Relaxed structures from a DFT study of these cases:
- the reaction [C5H4N]* + Ru(EtCp)2 → EtCp* + [C5H4N]Ru(EtCp)* (Ru(EtCp)2 = bis(ethylcyclopentadienyl)ruthenium) at a full inhibitor layer of pyridine (bound by pyridine → C5H4N* + ½ H2; 4.5 per nm²), less one molecule per cell, on bare TiN(100)
- bis(ethylcyclopentadienyl)ruthenium adsorbed on a full inhibitor layer of pyridine (bound by pyridine → C5H4N* + ½ H2; 4.5 per nm²), less one molecule per cell, on bare TiN(100)
- bis(ethylcyclopentadienyl)ruthenium adsorbed on a full inhibitor layer of pyridine (bound by pyridine → C5H4N* + ½ H2; 4.5 per nm²) on bare TiN(100)
- the reaction [C5H4N]* + Ru(EtCp)2 → EtCp* + [C5H4N]Ru(EtCp)* (Ru(EtCp)2 = bis(ethylcyclopentadienyl)ruthenium) at a full inhibitor layer of pyridine (bound by pyridine → C5H4N* + ½ H2; 4.5 per nm²) on bare TiN(100)

They can include metastable forms and reference structures, such as a clean host or a free molecule. Learned potentials proposed many of the starting structures, and made any amorphous part.

A slab (C54H50N88RuTi80), relaxed in r2SCAN+rVV10 with the first 80 atoms held:
273
Lattice="13.3585 0 0 0 13.3585 0 0 0 32.5" pbc="T T F"
N 0 0 6
N 6.679 0 6
Ti 4.676 0.668 6
Ti 11.355 0.668 6
N 2.672 1.336 6
N 9.351 1.336 6
Ti 0.668 2.004 6
Ti 7.347 2.004 6
N 5.343 2.672 6
N 12.023 2.672 6
Ti 3.34 3.34 6
Ti 10.019 3.34 6
N 1.336 4.008 6
N 8.015 4.008 6
Ti 6.011 4.676 6
Ti 12.691 4.676 6
N 4.008 5.343 6
N 10.687 5.343 6
Ti 2.004 6.011 6
Ti 8.683 6.011 6
N 0 6.679 6
N 6.679 6.679 6
Ti 4.676 7.347 6
Ti 11.355 7.347 6
N 2.672 8.015 6
N 9.351 8.015 6
Ti 0.668 8.683 6
Ti 7.347 8.683 6
N 5.343 9.351 6
N 12.023 9.351 6
Ti 3.34 10.019 6
Ti 10.019 10.019 6
N 1.336 10.687 6
N 8.015 10.687 6
Ti 6.011 11.355 6
Ti 12.691 11.355 6
N 4.008 12.023 6
N 10.687 12.023 6
Ti 2.004 12.691 6
Ti 8.683 12.691 6
Ti 0 0 8.112
Ti 6.679 0 8.112
N 4.676 0.668 8.112
N 11.355 0.668 8.112
Ti 2.672 1.336 8.112
Ti 9.351 1.336 8.112
N 0.668 2.004 8.112
N 7.347 2.004 8.112
Ti 5.343 2.672 8.112
Ti 12.023 2.672 8.112
N 3.34 3.34 8.112
N 10.019 3.34 8.112
Ti 1.336 4.008 8.112
Ti 8.015 4.008 8.112
N 6.011 4.676 8.112
N 12.691 4.676 8.112
Ti 4.008 5.343 8.112
Ti 10.687 5.343 8.112
N 2.004 6.011 8.112
N 8.683 6.011 8.112
Ti 0 6.679 8.112
Ti 6.679 6.679 8.112
N 4.676 7.347 8.112
N 11.355 7.347 8.112
Ti 2.672 8.015 8.112
Ti 9.351 8.015 8.112
N 0.668 8.683 8.112
N 7.347 8.683 8.112
Ti 5.343 9.351 8.112
Ti 12.023 9.351 8.112
N 3.34 10.019 8.112
N 10.019 10.019 8.112
Ti 1.336 10.687 8.112
Ti 8.015 10.687 8.112
N 6.011 11.355 8.112
N 12.691 11.355 8.112
Ti 4.008 12.023 8.112
Ti 10.687 12.023 8.112
N 2.004 12.691 8.112
N 8.683 12.691 8.112
Ti 4.676 0.654 10.238
Ti 11.372 0.674 10.222
N 9.349 1.337 10.249
Ti 7.328 2.001 10.227
N 5.336 2.666 10.243
N 12.028 2.681 10.245
Ti 10.023 3.352 10.23
N 8.023 4.014 10.239
Ti 6.031 4.668 10.221
Ti 12.713 4.67 10.227
N 4.002 5.328 10.248
N 10.69 5.358 10.25
Ti 1.976 6.007 10.225
Ti 8.66 6.039 10.224
N 6.674 6.676 10.243
N 13.356 6.684 10.242
Ti 4.683 7.34 10.23
Ti 11.367 7.374 10.247
N 2.676 8.007 10.247
Ti 0.674 8.68 10.23
Ti 7.361 8.683 10.241
Ti 3.317 10.02 10.232
Ti 10.01 10.038 10.241
N 1.332 10.686 10.241
Ti 12.688 11.348 10.235
N 4.006 12.016 10.248
N 10.683 12.033 10.242
Ti 8.67 12.672 10.237
N 6.681 0.001 10.26
N 2.67 1.321 10.265
Ti 0.665 1.994 10.253
Ti 3.327 3.301 10.252
N 1.339 3.994 10.254
N 9.358 8.028 10.252
N 5.341 9.354 10.257
N 12.02 9.357 10.259
N 8.011 10.684 10.263
Ti 6.026 11.373 10.251
Ti 1.994 12.698 10.25
N 13.356 13.356 10.26
N 4.686 0.663 12.233
Ti 9.357 1.356 12.234
Ti 4 5.326 12.23
Ti 10.695 5.365 12.234
N 0.673 8.677 12.22
Ti 5.333 9.34 12.245
N 12.676 11.373 12.232
N 11.339 0.73 12.26
N 0.682 1.957 12.317
N 7.388 2.042 12.266
Ti 8.033 4.028 12.34
N 5.983 4.643 12.276
N 12.685 4.725 12.271
N 2.023 5.96 12.27
N 8.717 6.042 12.276
N 7.304 8.65 12.277
N 10.047 10.043 12.323
N 1.964 12.654 12.31
Ti 6.695 0.028 12.447
Ti 5.336 2.669 12.352
Ti 12.011 2.704 12.411
N 3.336 3.325 12.444
N 10.024 3.361 12.414
Ti 1.342 3.977 12.374
Ti 0.011 6.698 12.42
Ti 6.656 6.654 12.411
N 4.671 7.327 12.408
N 11.36 7.355 12.433
Ti 2.685 7.991 12.356
Ti 9.349 8.028 12.364
Ti 12.025 9.376 12.387
N 3.34 10.007 12.412
Ti 1.349 10.668 12.415
Ti 7.997 10.676 12.444
N 6.012 11.348 12.428
Ti 4.014 12 12.352
Ti 10.658 12.039 12.4
N 8.677 12.707 12.413
Ti 13.32 13.345 12.399
Ti 2.677 1.291 12.461
N 5.728 2.102 14.407
N 0.639 3.673 14.444
N 7.784 4.728 14.405
N 2.096 7.557 14.406
N 8.941 8.619 14.433
N 12.703 9.793 14.42
C 0.609 10.309 14.438
N 3.776 12.611 14.393
C 11.245 12.574 14.423
C 3.126 0.455 14.502
C 6.462 0.944 14.482
C 12.715 3.175 14.45
C 7 5.858 14.46
C 0.818 7.059 14.451
C 8.253 9.811 14.478
N 12.513 13.089 14.479
H 4.807 11.045 15.247
H 4.831 3.715 15.328
H 8.933 3.311 15.361
H 9.769 7 15.41
H 3.83 8.108 15.375
H 10.995 9.291 15.441
C 5.433 2.825 15.491
C 8.306 4.185 15.507
H 2.281 4.358 15.488
C 2.823 7.722 15.516
C 9.234 7.938 15.545
C 12.008 9.644 15.549
C 4.269 11.968 15.456
H 9.481 12.146 15.543
C 13.026 0.122 15.648
H 0.682 0.496 15.623
C 1.272 3.963 15.582
C 10.483 12.55 15.593
C 6.989 0.62 15.739
H 11.062 2.671 15.715
C 12.074 3.061 15.685
C 6.629 6.309 15.73
C 0.27 6.825 15.713
C 7.804 10.233 15.734
C 1.178 10.587 15.682
H 2.185 10.978 15.723
C 2.946 0.945 15.8
H 12.607 6.46 15.783
H 5.976 7.174 15.812
H 7.196 11.13 15.798
H 7.628 13.108 15.827
H 2.439 1.893 15.935
C 4.118 12.438 16.746
C 12.316 0.075 16.837
C 5.885 2.488 16.753
C 0.685 3.801 16.828
C 8.033 4.672 16.775
C 2.329 7.44 16.777
C 8.889 8.387 16.809
C 12.527 9.935 16.795
C 11.005 12.984 16.805
C 3.419 0.269 16.915
C 6.714 1.381 16.868
C 12.727 3.367 16.876
C 7.131 5.72 16.885
C 1.01 7.013 16.872
C 8.134 9.548 16.899
C 0.473 10.401 16.861
H 5.27 9.503 17.305
H 5.627 3.105 17.604
H 8.469 4.195 17.644
H 4.554 11.902 17.58
H 1.243 4.048 17.722
H 2.951 7.587 17.651
H 9.17 7.812 17.683
H 11.91 9.807 17.677
H 10.404 12.956 17.711
H 12.789 0.411 17.752
H 7.138 1.117 17.832
H 12.219 3.248 17.828
H 0.567 6.815 17.844
H 0.927 10.638 17.819
H 3.27 0.684 17.909
H 6.834 6.087 17.862
H 7.778 9.904 17.861
C 5.057 9.295 18.344
H 7.462 12.257 18.368
H 3.154 10.413 18.715
H 6.752 7.966 18.943
C 3.941 9.777 19.094
C 5.841 8.477 19.213
H 9.386 10.645 19.194
C 7.114 12.122 19.382
H 5.222 13.32 19.43
C 5.924 12.68 19.943
Ru 5.78 10.507 20.005
C 9.124 10.704 20.254
H 8.516 8.639 20.429
C 4.026 9.264 20.427
C 7.78 11.351 20.388
C 5.209 8.459 20.493
H 9.869 11.369 20.709
H 10.233 8.915 20.771
C 9.229 9.324 20.89
H 2.523 10.44 21.339
C 5.843 12.252 21.303
H 5.567 7.929 21.363
H 2.23 8.715 21.408
C 3.013 9.477 21.508
C 6.98 11.43 21.574
H 9.008 9.358 21.958
H 5.064 12.511 22.004
H 7.206 10.961 22.519
C 3.588 9.427 22.917
H 4.383 10.165 23.031
H 4.011 8.446 23.139
H 2.816 9.628 23.66

A slab (C54H50N88RuTi80), relaxed in r2SCAN+rVV10 with the first 80 atoms held:
273
Lattice="13.3585 0 0 0 13.3585 0 0 0 32.5" pbc="T T F"
N 0 0 6
N 6.679 0 6
Ti 4.676 0.668 6
Ti 11.355 0.668 6
N 2.672 1.336 6
N 9.351 1.336 6
Ti 0.668 2.004 6
Ti 7.347 2.004 6
N 5.343 2.672 6
N 12.023 2.672 6
Ti 3.34 3.34 6
Ti 10.019 3.34 6
N 1.336 4.008 6
N 8.015 4.008 6
Ti 6.011 4.676 6
Ti 12.691 4.676 6
N 4.008 5.343 6
N 10.687 5.343 6
Ti 2.004 6.011 6
Ti 8.683 6.011 6
N 0 6.679 6
N 6.679 6.679 6
Ti 4.676 7.347 6
Ti 11.355 7.347 6
N 2.672 8.015 6
N 9.351 8.015 6
Ti 0.668 8.683 6
Ti 7.347 8.683 6
N 5.343 9.351 6
N 12.023 9.351 6
Ti 3.34 10.019 6
Ti 10.019 10.019 6
N 1.336 10.687 6
N 8.015 10.687 6
Ti 6.011 11.355 6
Ti 12.691 11.355 6
N 4.008 12.023 6
N 10.687 12.023 6
Ti 2.004 12.691 6
Ti 8.683 12.691 6
Ti 0 0 8.112
Ti 6.679 0 8.112
N 4.676 0.668 8.112
N 11.355 0.668 8.112
Ti 2.672 1.336 8.112
Ti 9.351 1.336 8.112
N 0.668 2.004 8.112
N 7.347 2.004 8.112
Ti 5.343 2.672 8.112
Ti 12.023 2.672 8.112
N 3.34 3.34 8.112
N 10.019 3.34 8.112
Ti 1.336 4.008 8.112
Ti 8.015 4.008 8.112
N 6.011 4.676 8.112
N 12.691 4.676 8.112
Ti 4.008 5.343 8.112
Ti 10.687 5.343 8.112
N 2.004 6.011 8.112
N 8.683 6.011 8.112
Ti 0 6.679 8.112
Ti 6.679 6.679 8.112
N 4.676 7.347 8.112
N 11.355 7.347 8.112
Ti 2.672 8.015 8.112
Ti 9.351 8.015 8.112
N 0.668 8.683 8.112
N 7.347 8.683 8.112
Ti 5.343 9.351 8.112
Ti 12.023 9.351 8.112
N 3.34 10.019 8.112
N 10.019 10.019 8.112
Ti 1.336 10.687 8.112
Ti 8.015 10.687 8.112
N 6.011 11.355 8.112
N 12.691 11.355 8.112
Ti 4.008 12.023 8.112
Ti 10.687 12.023 8.112
N 2.004 12.691 8.112
N 8.683 12.691 8.112
Ti 4.675 0.654 10.238
Ti 11.371 0.675 10.222
Ti 7.329 2.001 10.229
N 5.335 2.665 10.244
N 12.028 2.681 10.247
Ti 10.024 3.353 10.234
N 8.023 4.014 10.243
Ti 6.031 4.667 10.221
Ti 12.713 4.67 10.229
N 4.002 5.327 10.248
Ti 1.976 6.006 10.226
Ti 8.661 6.037 10.224
N 6.674 6.676 10.241
N 13.356 6.683 10.245
Ti 4.682 7.34 10.231
Ti 11.368 7.371 10.249
N 2.675 8.007 10.245
Ti 0.674 8.679 10.229
Ti 7.36 8.684 10.238
Ti 3.317 10.021 10.232
Ti 10.01 10.037 10.24
N 1.331 10.686 10.243
Ti 12.689 11.349 10.236
N 4.006 12.016 10.247
N 10.683 12.033 10.242
Ti 8.67 12.674 10.24
N 6.68 0.002 10.262
N 2.67 1.321 10.269
N 9.349 1.338 10.251
Ti 0.666 1.994 10.254
Ti 3.327 3.299 10.255
N 1.34 3.993 10.256
N 10.69 5.358 10.251
N 9.358 8.027 10.252
N 5.341 9.355 10.256
N 12.02 9.357 10.258
N 8.012 10.685 10.264
Ti 6.026 11.373 10.253
Ti 1.995 12.698 10.251
N 13.356 13.356 10.263
N 4.683 0.661 12.236
Ti 9.357 1.356 12.237
Ti 4 5.327 12.23
Ti 10.695 5.367 12.236
N 0.673 8.677 12.219
Ti 5.334 9.338 12.243
N 12.675 11.374 12.232
N 11.338 0.732 12.259
N 0.682 1.955 12.321
N 7.388 2.042 12.269
Ti 8.032 4.032 12.348
N 5.981 4.642 12.274
N 12.687 4.727 12.271
N 2.023 5.96 12.273
N 8.715 6.042 12.279
N 7.302 8.65 12.272
N 10.046 10.043 12.322
N 1.963 12.653 12.315
Ti 5.335 2.669 12.353
Ti 12.011 2.707 12.414
N 3.336 3.323 12.447
N 10.025 3.362 12.42
Ti 1.343 3.973 12.376
Ti 0.017 6.696 12.428
Ti 6.655 6.656 12.406
N 4.671 7.327 12.407
N 11.361 7.355 12.435
Ti 2.685 7.996 12.35
Ti 9.346 8.029 12.362
Ti 12.026 9.368 12.384
N 3.339 10.006 12.409
Ti 1.344 10.672 12.419
Ti 7.996 10.677 12.445
N 6.012 11.348 12.428
Ti 4.014 11.996 12.351
Ti 10.66 12.035 12.397
N 8.676 12.707 12.415
Ti 13.32 13.35 12.402
Ti 6.694 0.029 12.45
Ti 2.679 1.282 12.475
N 5.717 2.104 14.408
N 0.641 3.671 14.447
N 7.765 4.743 14.42
N 2.108 7.58 14.4
N 8.93 8.615 14.428
N 12.695 9.779 14.411
C 0.591 10.321 14.441
N 3.782 12.582 14.396
C 11.244 12.578 14.413
C 3.134 0.426 14.526
C 6.453 0.946 14.484
C 12.711 3.191 14.452
C 6.98 5.873 14.452
C 0.834 7.071 14.461
C 8.245 9.807 14.476
N 12.506 13.104 14.484
H 4.813 10.997 15.218
H 4.815 3.715 15.326
H 3.846 8.166 15.339
H 8.889 3.334 15.418
H 9.753 6.99 15.401
H 10.984 9.244 15.407
C 4.28 11.918 15.444
C 5.42 2.826 15.491
C 8.264 4.214 15.54
H 2.292 4.331 15.492
C 2.846 7.769 15.497
C 9.22 7.928 15.538
C 11.982 9.628 15.528
H 9.462 12.151 15.505
H 0.647 0.545 15.644
C 1.276 3.956 15.586
C 10.46 12.565 15.568
C 12.993 0.163 15.655
C 6.978 0.624 15.741
H 11.042 2.732 15.712
C 12.061 3.102 15.685
C 6.589 6.344 15.708
C 0.304 6.844 15.734
C 7.796 10.227 15.733
C 1.123 10.646 15.69
H 2.115 11.071 15.743
C 2.963 0.893 15.835
H 12.647 6.469 15.82
H 5.94 7.212 15.764
H 7.192 11.127 15.798
H 7.619 13.113 15.831
H 2.46 1.839 15.992
C 4.141 12.368 16.744
C 12.26 0.13 16.832
C 5.87 2.49 16.753
C 0.681 3.811 16.831
C 7.97 4.719 16.798
C 2.369 7.498 16.768
C 8.877 8.376 16.802
C 12.466 9.962 16.778
C 10.953 13.028 16.781
C 3.444 0.196 16.937
C 6.702 1.386 16.87
C 12.714 3.406 16.876
C 7.07 5.773 16.882
C 1.056 7.055 16.883
C 8.123 9.538 16.897
C 0.393 10.476 16.857
H 5.609 3.105 17.605
H 3.002 7.653 17.632
H 4.582 11.813 17.565
H 12.71 0.489 17.75
H 1.24 4.054 17.726
H 8.391 4.251 17.679
H 9.159 7.798 17.674
H 11.835 9.837 17.65
H 10.33 13.016 17.671
H 7.125 1.12 17.834
H 12.199 3.307 17.827
H 6.763 6.162 17.847
H 5.297 9.135 17.822
H 0.813 10.765 17.814
H 3.301 0.594 17.938
H 0.628 6.861 17.861
H 7.775 9.893 17.862
H 7.463 12.185 18.214
H 3.026 10.394 18.347
C 5.311 9.034 18.899
H 9.587 10.734 19.017
H 7.266 8.007 19.291
C 7.247 12.152 19.273
H 2.207 9.266 19.396
C 2.962 10.063 19.387
H 5.28 13.213 19.416
C 6.353 8.435 19.675
C 4.277 9.475 19.788
H 1.528 11.6 19.932
C 6.085 12.689 19.91
H 10.438 12.949 19.94
C 9.462 11.008 20.069
Ru 6.158 10.528 20.258
C 2.491 11.211 20.272
C 8.091 11.57 20.274
H 11.546 11.61 20.254
H 3.218 12.025 20.259
C 10.552 12.005 20.476
H 9.575 10.088 20.651
C 5.97 8.504 21.048
C 4.697 9.147 21.117
H 2.37 10.891 21.31
C 6.201 12.44 21.311
C 7.433 11.752 21.533
H 10.5 12.224 21.544
H 6.541 8.134 21.886
H 4.141 9.344 22.021
H 5.485 12.723 22.068
H 7.813 11.427 22.491

A slab (C54H50N88RuTi80), relaxed in r2SCAN+rVV10 with the first 80 atoms held:
273
Lattice="13.3585 0 0 0 13.3585 0 0 0 32.5" pbc="T T F"
N 0 0 6
N 6.679 0 6
Ti 4.676 0.668 6
Ti 11.355 0.668 6
N 2.672 1.336 6
N 9.351 1.336 6
Ti 0.668 2.004 6
Ti 7.347 2.004 6
N 5.343 2.672 6
N 12.023 2.672 6
Ti 3.34 3.34 6
Ti 10.019 3.34 6
N 1.336 4.008 6
N 8.015 4.008 6
Ti 6.011 4.676 6
Ti 12.691 4.676 6
N 4.008 5.343 6
N 10.687 5.343 6
Ti 2.004 6.011 6
Ti 8.683 6.011 6
N 0 6.679 6
N 6.679 6.679 6
Ti 4.676 7.347 6
Ti 11.355 7.347 6
N 2.672 8.015 6
N 9.351 8.015 6
Ti 0.668 8.683 6
Ti 7.347 8.683 6
N 5.343 9.351 6
N 12.023 9.351 6
Ti 3.34 10.019 6
Ti 10.019 10.019 6
N 1.336 10.687 6
N 8.015 10.687 6
Ti 6.011 11.355 6
Ti 12.691 11.355 6
N 4.008 12.023 6
N 10.687 12.023 6
Ti 2.004 12.691 6
Ti 8.683 12.691 6
Ti 0 0 8.112
Ti 6.679 0 8.112
N 4.676 0.668 8.112
N 11.355 0.668 8.112
Ti 2.672 1.336 8.112
Ti 9.351 1.336 8.112
N 0.668 2.004 8.112
N 7.347 2.004 8.112
Ti 5.343 2.672 8.112
Ti 12.023 2.672 8.112
N 3.34 3.34 8.112
N 10.019 3.34 8.112
Ti 1.336 4.008 8.112
Ti 8.015 4.008 8.112
N 6.011 4.676 8.112
N 12.691 4.676 8.112
Ti 4.008 5.343 8.112
Ti 10.687 5.343 8.112
N 2.004 6.011 8.112
N 8.683 6.011 8.112
Ti 0 6.679 8.112
Ti 6.679 6.679 8.112
N 4.676 7.347 8.112
N 11.355 7.347 8.112
Ti 2.672 8.015 8.112
Ti 9.351 8.015 8.112
N 0.668 8.683 8.112
N 7.347 8.683 8.112
Ti 5.343 9.351 8.112
Ti 12.023 9.351 8.112
N 3.34 10.019 8.112
N 10.019 10.019 8.112
Ti 1.336 10.687 8.112
Ti 8.015 10.687 8.112
N 6.011 11.355 8.112
N 12.691 11.355 8.112
Ti 4.008 12.023 8.112
Ti 10.687 12.023 8.112
N 2.004 12.691 8.112
N 8.683 12.691 8.112
Ti 4.674 0.655 10.235
Ti 11.373 0.677 10.227
Ti 7.33 2.004 10.228
N 5.336 2.666 10.241
Ti 3.327 3.299 10.247
Ti 10.028 3.36 10.242
N 1.338 3.994 10.249
N 8.026 4.016 10.245
Ti 6.036 4.668 10.217
Ti 12.709 4.674 10.242
N 4.004 5.329 10.242
Ti 1.972 6.007 10.219
Ti 8.668 6.04 10.241
N 6.679 6.676 10.238
Ti 4.689 7.341 10.221
N 2.677 8.008 10.23
Ti 0.669 8.675 10.226
Ti 7.365 8.68 10.235
N 5.343 9.357 10.248
Ti 3.317 10.022 10.227
Ti 10.011 10.033 10.238
N 1.33 10.683 10.242
N 8.011 10.686 10.238
Ti 12.687 11.347 10.234
Ti 6.022 11.38 10.241
N 4.004 12.018 10.243
N 10.683 12.034 10.237
Ti 1.99 12.696 10.249
Ti 8.671 12.681 10.226
N 6.68 0.007 10.256
N 2.67 1.319 10.264
N 9.352 1.344 10.251
Ti 0.663 1.992 10.256
N 12.029 2.682 10.255
N 10.691 5.359 10.261
N 13.354 6.681 10.256
Ti 11.366 7.365 10.265
N 9.36 8.028 10.281
N 12.017 9.354 10.257
N 13.354 13.353 10.265
N 4.682 0.66 12.233
Ti 9.363 1.359 12.237
Ti 4.005 5.332 12.22
N 0.678 8.663 12.218
Ti 5.34 9.34 12.233
N 12.673 11.364 12.231
N 11.343 0.727 12.276
N 0.692 1.949 12.305
N 7.384 2.044 12.277
Ti 5.326 2.669 12.35
N 5.978 4.647 12.26
N 12.69 4.723 12.294
Ti 10.696 5.373 12.263
N 2.029 5.964 12.272
N 8.716 6.041 12.299
Ti 2.699 8.004 12.321
N 7.309 8.653 12.278
N 10.032 10.041 12.34
Ti 4.017 11.992 12.347
N 1.957 12.646 12.306
Ti 6.694 0.046 12.445
Ti 12.029 2.694 12.428
N 3.34 3.326 12.436
N 10.027 3.359 12.424
Ti 1.353 3.985 12.361
Ti 8.02 4.021 12.351
Ti 6.665 6.662 12.401
N 4.679 7.333 12.387
N 11.362 7.362 12.441
Ti 9.326 8.061 12.406
Ti 12.014 9.364 12.378
N 3.343 10.008 12.401
Ti 1.343 10.66 12.412
Ti 7.986 10.712 12.383
N 6.005 11.358 12.398
Ti 10.648 12.035 12.388
N 8.672 12.717 12.397
Ti 13.312 13.327 12.41
Ti 2.675 1.28 12.461
Ti 0.049 6.702 12.461
N 5.661 2.08 14.408
N 0.723 3.65 14.412
N 7.643 4.673 14.411
C 6.959 5.866 14.432
N 2.23 7.609 14.369
N 12.69 9.722 14.395
C 8.028 10.012 14.416
C 0.599 10.227 14.429
C 11.203 12.517 14.418
N 3.732 12.553 14.393
C 3.099 0.406 14.504
C 6.42 0.937 14.501
C 12.845 3.046 14.462
C 0.983 7.058 14.519
N 12.49 12.975 14.508
N 8.746 8.874 14.642
H 11.185 4.968 14.978
H 4.035 8.226 15.146
H 6.703 11.458 15.248
H 4.65 3.635 15.306
H 9.667 5.791 15.345
H 4.606 10.901 15.258
H 8.516 3.107 15.436
H 2.372 4.421 15.379
H 11.193 6.672 15.435
C 3.071 7.789 15.392
H 10.974 9.182 15.384
C 5.256 2.75 15.488
C 1.42 3.915 15.517
C 7.97 4.042 15.541
C 11.99 9.527 15.515
C 7.32 10.599 15.471
C 4.119 11.85 15.461
H 9.409 12.088 15.494
C 10.712 5.713 15.631
C 10.43 12.439 15.578
H 0.699 0.16 15.722
C 12.365 2.69 15.721
C 6.571 6.366 15.676
H 6.039 7.311 15.718
C 1.182 10.404 15.683
H 2.201 10.751 15.739
C 13.02 13.215 15.709
C 6.872 0.6 15.785
C 2.854 0.85 15.806
H 11.398 2.202 15.796
C 0.62 6.74 15.833
H 2.355 1.798 15.945
C 8.838 8.422 15.901
H 7.553 13.127 15.904
H 13.01 6.301 16.014
H 9.425 7.533 16.06
C 2.749 7.438 16.69
C 5.587 2.363 16.772
C 0.978 3.553 16.78
C 7.62 4.528 16.788
C 12.51 9.775 16.77
C 7.42 10.124 16.77
C 3.899 12.277 16.757
C 10.966 12.748 16.823
C 3.234 0.124 16.927
C 6.447 1.284 16.917
C 13.114 2.907 16.874
C 6.893 5.708 16.856
C 1.483 6.913 16.908
C 0.474 10.187 16.853
C 12.303 13.103 16.892
C 8.233 9.023 16.995
C 10.894 5.253 17.083
H 10.312 4.341 17.242
H 11.936 4.962 17.214
H 3.462 7.583 17.492
H 5.217 2.923 17.621
H 1.591 3.764 17.648
H 11.882 9.655 17.642
H 6.888 10.606 17.586
H 4.223 11.67 17.594
H 7.89 3.965 17.672
H 10.36 12.674 17.723
H 12.739 2.582 17.837
H 6.589 6.119 17.814
H 0.941 10.365 17.818
H 12.797 13.309 17.834
H 3.029 0.507 17.922
H 6.779 0.972 17.903
H 1.175 6.62 17.908
H 8.384 8.598 17.979
C 10.59 6.231 18.178
H 12.457 7.455 18.191
C 11.498 7.241 18.633
H 10.941 2.676 18.908
H 8.574 5.663 18.966
C 9.441 6.297 19.031
H 8.82 1.655 19.567
H 13.33 3.948 19.636
C 10.909 7.93 19.736
C 10.744 2.556 19.977
H 8.744 3.379 19.97
C 9.634 7.341 19.987
C 9.242 2.435 20.202
H 11.231 1.616 20.269
Ru 11.177 5.82 20.252
H 11.348 8.752 20.28
C 12.676 4.247 20.442
C 11.387 3.688 20.718
H 8.935 7.638 20.753
H 9.012 2.183 21.239
C 12.949 5.265 21.405
H 0.487 5.863 21.461
C 10.871 4.372 21.867
H 9.918 4.187 22.335
C 11.83 5.343 22.287
H 11.729 6.01 23.128
